Relaxed structures from a DFT study of tmeda adsorbed on Co/Si-terminated CoSi(100)

They can include metastable forms and reference structures, such as a clean host or a free molecule. Learned potentials proposed many of the starting structures, and made any amorphous part.

A slab (C6Co48H16N2Si48), relaxed in rev-vdW-DF2 with the first 48 atoms held:
120
Lattice="12.4992 0 0 -3.1248 9.3744 0 0 0 25" pbc="T T F"
Co 0 2.219 6
Co 6.25 2.219 6
Co 3.125 5.344 6
Co 9.374 5.344 6
Co 0 8.469 6
Co 6.25 8.469 6
Si 0.983 0 6.055
Si 7.232 0 6.055
Si 4.107 3.125 6.055
Si 10.357 3.125 6.055
Si 0.983 6.25 6.055
Si 7.232 6.25 6.055
Si 4.687 0.58 6.874
Si 10.937 0.58 6.874
Co 2.468 1.562 6.929
Co 8.718 1.562 6.929
Si 1.562 3.704 6.874
Si 7.812 3.704 6.874
Co -0.657 4.687 6.929
Co 5.593 4.687 6.929
Si -1.562 6.829 6.874
Si 4.687 6.829 6.874
Co 2.468 7.812 6.929
Co 8.718 7.812 6.929
Co 4.687 2.468 8.21
Co 10.937 2.468 8.21
Co 1.562 5.593 8.21
Co 7.812 5.593 8.21
Co -1.562 8.718 8.21
Co 4.687 8.718 8.21
Si 0.58 1.562 8.264
Si 6.829 1.562 8.264
Si 3.704 4.687 8.264
Si 9.954 4.687 8.264
Si 0.58 7.812 8.264
Si 6.829 7.812 8.264
Co 5.344 0 9.139
Co 11.594 0 9.139
Si 3.125 0.983 9.084
Si 9.374 0.983 9.084
Co 2.219 3.125 9.139
Co 8.469 3.125 9.139
Si 0 4.107 9.084
Si 6.25 4.107 9.084
Co -0.906 6.25 9.139
Co 5.344 6.25 9.139
Si 3.125 7.232 9.084
Si 9.374 7.232 9.084
Co 0.008 2.218 10.427
Co 6.271 2.209 10.421
Co 3.136 5.349 10.432
Co 9.387 5.338 10.428
Co 0.018 8.472 10.432
Co 6.264 8.463 10.426
Si 4.114 3.13 10.467
Si 10.356 3.121 10.496
Si 7.235 6.246 10.494
Si 0.985 6.251 10.493
Si -2.145 9.371 10.486
Si 4.118 9.372 10.487
Si 4.729 0.568 11.303
Si 10.943 0.567 11.307
Co 8.74 1.532 11.316
Co 2.461 1.573 11.3
Si 1.575 3.693 11.336
Si 7.819 3.687 11.305
Co -0.64 4.661 11.315
Co 5.61 4.655 11.301
Si -1.558 6.813 11.308
Si 4.704 6.819 11.298
Co 2.476 7.817 11.342
Co 8.735 7.784 11.318
Co 4.735 2.476 12.567
Co 10.985 2.489 12.622
Co 1.596 5.6 12.616
Co 7.852 5.606 12.611
Co -1.528 8.73 12.605
Co 4.733 8.735 12.612
Si 0.6 1.547 12.837
Si 6.837 1.513 12.83
Si 3.72 4.629 12.805
Si 9.974 4.667 12.849
Si 0.606 7.767 12.828
Si 6.855 7.786 12.853
Si 3.196 0.904 13.323
Co 8.446 3.06 13.413
Co -0.918 6.196 13.429
Co 5.326 6.182 13.402
Si 3.231 7.171 13.439
Co 8.46 9.32 13.415
Si 9.47 0.943 13.484
Si 0.078 4.074 13.469
Si 6.339 4.061 13.464
Si 9.465 7.189 13.49
Co 2.25 2.983 13.58
Co 2.171 9.288 13.581
H 4.64 2.659 15.317
N 5.102 0.096 15.747
H 3.025 0.379 15.69
N 2.604 3 15.693
H 3.594 4.877 15.671
H 1.816 4.963 15.796
H 6.478 1.72 15.879
H 0.986 7.595 15.895
H 7.192 0.102 16.012
H 1.259 1.38 16.056
C 3.91 2.353 16.08
C 2.707 4.415 16.128
H 2.765 7.531 16.071
C 3.88 0.826 16.225
H 0.566 3.001 16.23
C 6.33 0.717 16.299
C 1.863 8.104 16.32
C 1.461 2.395 16.421
H 4.223 2.788 17.048
H 2.796 4.468 17.231
H 3.739 0.575 17.295
H 6.271 0.779 17.404
H 1.761 8.16 17.423
H 1.659 2.375 17.51

A slab (C6Co48H16N2Si48), relaxed in rev-vdW-DF2 with the first 48 atoms held:
120
Lattice="12.4992 0 0 -3.1248 9.3744 0 0 0 25" pbc="T T F"
Co 0 2.219 6
Co 6.25 2.219 6
Co 3.125 5.344 6
Co 9.374 5.344 6
Co 0 8.469 6
Co 6.25 8.469 6
Si 0.983 0 6.055
Si 7.232 0 6.055
Si 4.107 3.125 6.055
Si 10.357 3.125 6.055
Si 0.983 6.25 6.055
Si 7.232 6.25 6.055
Si 4.687 0.58 6.874
Si 10.937 0.58 6.874
Co 2.468 1.562 6.929
Co 8.718 1.562 6.929
Si 1.562 3.704 6.874
Si 7.812 3.704 6.874
Co -0.657 4.687 6.929
Co 5.593 4.687 6.929
Si -1.562 6.829 6.874
Si 4.687 6.829 6.874
Co 2.468 7.812 6.929
Co 8.718 7.812 6.929
Co 4.687 2.468 8.21
Co 10.937 2.468 8.21
Co 1.562 5.593 8.21
Co 7.812 5.593 8.21
Co -1.562 8.718 8.21
Co 4.687 8.718 8.21
Si 0.58 1.562 8.264
Si 6.829 1.562 8.264
Si 3.704 4.687 8.264
Si 9.954 4.687 8.264
Si 0.58 7.812 8.264
Si 6.829 7.812 8.264
Co 5.344 0 9.139
Co 11.594 0 9.139
Si 3.125 0.983 9.084
Si 9.374 0.983 9.084
Co 2.219 3.125 9.139
Co 8.469 3.125 9.139
Si 0 4.107 9.084
Si 6.25 4.107 9.084
Co -0.906 6.25 9.139
Co 5.344 6.25 9.139
Si 3.125 7.232 9.084
Si 9.374 7.232 9.084
Co 0.014 2.209 10.428
Co 6.265 2.216 10.423
Co 3.138 5.334 10.431
Co 9.383 5.358 10.429
Co 0.02 8.474 10.423
Co 6.267 8.464 10.431
Si 0.989 0 10.482
Si 4.111 3.128 10.485
Si 10.355 3.124 10.477
Si 0.989 6.244 10.488
Si 7.231 6.257 10.504
Si 4.113 9.365 10.492
Si 4.716 0.568 11.287
Si 10.954 0.564 11.331
Co 8.731 1.54 11.296
Co 2.48 1.558 11.324
Si 1.582 3.683 11.332
Si 7.813 3.7 11.303
Co -0.651 4.665 11.283
Co 5.606 4.659 11.319
Si -1.548 6.825 11.295
Si 4.695 6.81 11.311
Co 2.492 7.776 11.313
Co 8.722 7.822 11.356
Co 4.732 2.484 12.598
Co 10.973 2.489 12.595
Co 1.6 5.594 12.61
Co 7.847 5.613 12.621
Co -1.509 8.731 12.595
Co 4.745 8.734 12.617
Si 0.581 1.501 12.775
Si 6.86 1.553 12.849
Si 9.982 4.675 12.845
Si 3.7 4.619 12.858
Si 0.626 7.777 12.855
Si 6.865 7.789 12.878
Si 3.249 0.889 13.398
Si 9.448 0.963 13.42
Co 8.463 3.078 13.408
Si 0.045 4.08 13.403
Co -0.908 6.202 13.401
Co 5.318 6.186 13.421
Co 2.232 9.315 13.392
Si 6.342 4.065 13.484
Si 3.221 7.184 13.481
Si 9.485 7.169 13.455
Co 2.159 2.973 13.583
Co 8.487 9.288 13.61
H -0.462 2.276 15.374
H 1.866 0.774 15.58
N 2.104 2.848 15.734
N 11.797 0.235 15.791
H 4.016 1.912 15.837
H 4.046 3.691 15.845
H 9.88 1.129 16.01
H -2.112 8.353 16.029
C -0.087 1.567 16.126
H 0.426 4.124 16.087
H 2.003 4.931 16.055
H 6.767 8.715 16.063
C 1.446 1.581 16.196
C 3.51 2.808 16.217
H 8.822 7.58 16.339
C 10.429 0.247 16.369
C 1.478 4.025 16.383
C 9.397 8.506 16.471
H -0.487 1.882 17.109
H 1.761 1.401 17.243
H 3.527 2.802 17.324
H 10.486 0.291 17.475
H 1.544 3.934 17.485
H 9.493 8.717 17.554

A slab (C6Co48H16N2Si48), relaxed in rev-vdW-DF2 with the first 48 atoms held:
120
Lattice="12.4992 0 0 -3.1248 9.3744 0 0 0 25" pbc="T T F"
Co 0 2.219 6
Co 6.25 2.219 6
Co 3.125 5.344 6
Co 9.374 5.344 6
Co 0 8.469 6
Co 6.25 8.469 6
Si 0.983 0 6.055
Si 7.232 0 6.055
Si 4.107 3.125 6.055
Si 10.357 3.125 6.055
Si 0.983 6.25 6.055
Si 7.232 6.25 6.055
Si 4.687 0.58 6.874
Si 10.937 0.58 6.874
Co 2.468 1.562 6.929
Co 8.718 1.562 6.929
Si 1.562 3.704 6.874
Si 7.812 3.704 6.874
Co -0.657 4.687 6.929
Co 5.593 4.687 6.929
Si -1.562 6.829 6.874
Si 4.687 6.829 6.874
Co 2.468 7.812 6.929
Co 8.718 7.812 6.929
Co 4.687 2.468 8.21
Co 10.937 2.468 8.21
Co 1.562 5.593 8.21
Co 7.812 5.593 8.21
Co -1.562 8.718 8.21
Co 4.687 8.718 8.21
Si 0.58 1.562 8.264
Si 6.829 1.562 8.264
Si 3.704 4.687 8.264
Si 9.954 4.687 8.264
Si 0.58 7.812 8.264
Si 6.829 7.812 8.264
Co 5.344 0 9.139
Co 11.594 0 9.139
Si 3.125 0.983 9.084
Si 9.374 0.983 9.084
Co 2.219 3.125 9.139
Co 8.469 3.125 9.139
Si 0 4.107 9.084
Si 6.25 4.107 9.084
Co -0.906 6.25 9.139
Co 5.344 6.25 9.139
Si 3.125 7.232 9.084
Si 9.374 7.232 9.084
Co 0.008 2.216 10.426
Co 6.261 2.23 10.429
Co 3.141 5.344 10.429
Co 9.391 5.338 10.42
Co 0.013 8.469 10.425
Co 6.26 8.46 10.428
Si 0.982 0 10.495
Si 7.234 0.003 10.485
Si 4.109 3.132 10.499
Si 10.356 3.117 10.506
Si 0.982 6.246 10.491
Si 7.237 6.248 10.483
Si 4.69 0.578 11.306
Si 10.935 0.563 11.293
Co 2.486 1.538 11.316
Co 8.73 1.529 11.31
Si 1.568 3.692 11.304
Si 7.827 3.701 11.288
Co -0.637 4.652 11.321
Co 5.6 4.698 11.345
Si -1.55 6.814 11.303
Si 4.708 6.822 11.334
Co 2.481 7.796 11.293
Co 8.742 7.771 11.302
Co 4.73 2.493 12.618
Co 10.966 2.455 12.63
Co 1.613 5.613 12.61
Co 7.873 5.615 12.598
Co -1.508 8.735 12.606
Co 4.727 8.744 12.605
Si 0.608 1.544 12.849
Si 6.866 1.543 12.845
Si 3.738 4.672 12.836
Si 0.614 7.806 12.843
Si 6.836 7.779 12.805
Si 10 4.665 12.869
Co 2.212 3.078 13.411
Co 8.471 3.082 13.369
Si 6.364 4.052 13.443
Co -0.896 6.197 13.406
Si 3.182 7.215 13.415
Co 2.213 9.333 13.417
Co 8.483 9.298 13.359
Si 3.224 0.952 13.492
Si 0.097 4.067 13.488
Si 9.488 7.185 13.466
Si 9.453 0.911 13.554
Co 5.346 6.165 13.592
H 7.169 8.255 15.435
H 4.402 8.223 15.525
N 5.367 6.377 15.742
N 9.355 0.699 15.782
H 11.45 1.009 15.801
H 10.474 2.495 15.846
H 7.238 0.834 15.939
H 4.275 4.566 15.916
H 3.272 6.038 15.914
H 7.495 6.236 15.904
H 8.118 2.368 16.056
C 10.541 1.466 16.225
H 6.609 4.732 16.192
C 5.17 7.795 16.185
C 6.437 8.648 16.165
C 4.215 5.602 16.272
C 8.138 1.308 16.352
C 6.593 5.816 16.365
H 4.761 7.776 17.215
H 6.923 8.626 17.159
H 10.601 1.463 17.328
H 4.224 5.62 17.38
H 8.139 1.231 17.455
H 6.593 6.009 17.455
